Relaxed structures: Ca2VIr3

In Ca2VIr3, one V atom in 6 was replaced by Ti or Mo. All runs used one cell of 36 atoms, in which the atoms and the lattice relaxed.

Ca2VIr3 (P63/mmc), relaxed in PBEsol:
{"group": "P6_3/mmc", "cell": {"a": 5.484, "c": 7.911}, "sites": [["Ca", "4f", "1/3", "2/3", 0.5686], ["Ir", "6h", 0.1698, 0.3397, 0.25], ["V", "2a", 0, 0, 0]]}

Ca2VIr3 (P63/mmc), relaxed in r2SCAN+SOC:
{"group": "P6_3/mmc", "cell": {"a": 5.523, "c": 7.957}, "sites": [["Ca", "4f", "1/3", "2/3", 0.0689], ["Ir", "6h", 0.1699, 0.3398, 0.75], ["V", "2a", 0, 0, 0]]}

Ti substituting for V in Ca2VIr3 (P63/mmc), 1 in 6, relaxed in r2SCAN:
{"group": "R-3", "cell": {"a": 9.61, "c": 23.77}, "sites": [["Ca", "18f", 0, 0.667, 0.477], ["Ca", "18f", 0, 0.6657, 0.0228], ["Ir", "18f", 0.0001, 0.1714, 0.0852], ["Ir", "18f", 0.0004, 0.1695, 0.4167], ["Ir", "18f", 0.0005, 0.8309, 0.2501], ["Ti", "3a", 0, 0, 0], ["V", "3b", 0, 0, 0.5], ["V", "6c", 0, 0, 0.1668], ["V", "6c", 0, 0, 0.3331]]}

Ti substituting for V in Ca2VIr3 (P63/mmc), 1 in 6, relaxed in PBEsol:
{"group": "R-3", "cell": {"a": 9.519, "c": 23.757}, "sites": [["Ca", "18f", 0, 0.6658, 0.0228], ["Ca", "18f", 0, 0.333, 0.523], ["Ir", "18f", 0.0001, 0.1713, 0.0851], ["Ir", "18f", 0.0005, 0.1698, 0.4167], ["Ir", "18f", 0.0006, 0.8306, 0.2502], ["Ti", "3a", 0, 0, 0], ["V", "3b", 0, 0, 0.5], ["V", "6c", 0, 0, 0.1671], ["V", "6c", 0, 0, 0.3333]]}

Ti substituting for V in Ca2VIr3 (P63/mmc), 1 in 6, relaxed in r2SCAN+SOC:
{"group": "R-3", "cell": {"a": 9.585, "c": 23.902}, "sites": [["Ca", "18f", 0, 0.3344, 0.0229], ["Ca", "18f", 0.0001, 0.333, 0.477], ["Ir", "18f", 0.0001, 0.8285, 0.0852], ["Ir", "18f", 0.0003, 0.8307, 0.4167], ["Ir", "18f", 0.0004, 0.1698, 0.2502], ["Ti", "3a", 0, 0, 0], ["V", "3b", 0, 0, 0.5], ["V", "6c", 0, 0, 0.1667], ["V", "6c", 0, 0, 0.3332]]}

Mo substituting for V in Ca2VIr3 (P63/mmc), 1 in 6, relaxed in r2SCAN:
{"group": "R-3", "cell": {"a": 9.585, "c": 23.902}, "sites": [["Ca", "18f", 0, 0.3337, 0.8103], ["Ca", "18f", 0.0001, 0.6661, 0.9772], ["Ir", "18f", 0, 0.1697, 0.5832], ["Ir", "18f", 0, 0.8301, 0.7497], ["Ir", "18f", 0, 0.1709, 0.9155], ["Mo", "3a", 0, 0, 0], ["V", "3b", 0, 0, 0.5], ["V", "6c", 0, 0, 0.1681], ["V", "6c", 0, 0, 0.3338]]}

Mo substituting for V in Ca2VIr3 (P63/mmc), 1 in 6, relaxed in PBEsol:
{"group": "R-3", "cell": {"a": 9.498, "c": 23.875}, "sites": [["Ca", "18f", 0.0001, 0.3337, 0.1898], ["Ca", "18f", 0.0001, 0.3339, 0.9772], ["Ir", "18f", 0, 0.1698, 0.4168], ["Ir", "18f", 0, 0.17, 0.7498], ["Ir", "18f", 0, 0.829, 0.9155], ["Mo", "3a", 0, 0, 0], ["V", "3b", 0, 0, 0.5], ["V", "6c", 0, 0, 0.1679], ["V", "6c", 0, 0, 0.3336]]}

Mo substituting for V in Ca2VIr3 (P63/mmc), 1 in 6, relaxed in r2SCAN+SOC:
{"group": "R-3", "cell": {"a": 9.565, "c": 24.01}, "sites": [["Ca", "18f", 0, 0.6664, 0.1898], ["Ca", "18f", 0.0001, 0.6661, 0.9771], ["Ir", "18f", 0, 0.17, 0.2502], ["Ir", "18f", 0, 0.1711, 0.9156], ["Ir", "18f", 0.0001, 0.8302, 0.4168], ["Mo", "3a", 0, 0, 0], ["V", "3b", 0, 0, 0.5], ["V", "6c", 0, 0, 0.1678], ["V", "6c", 0, 0, 0.3337]]}
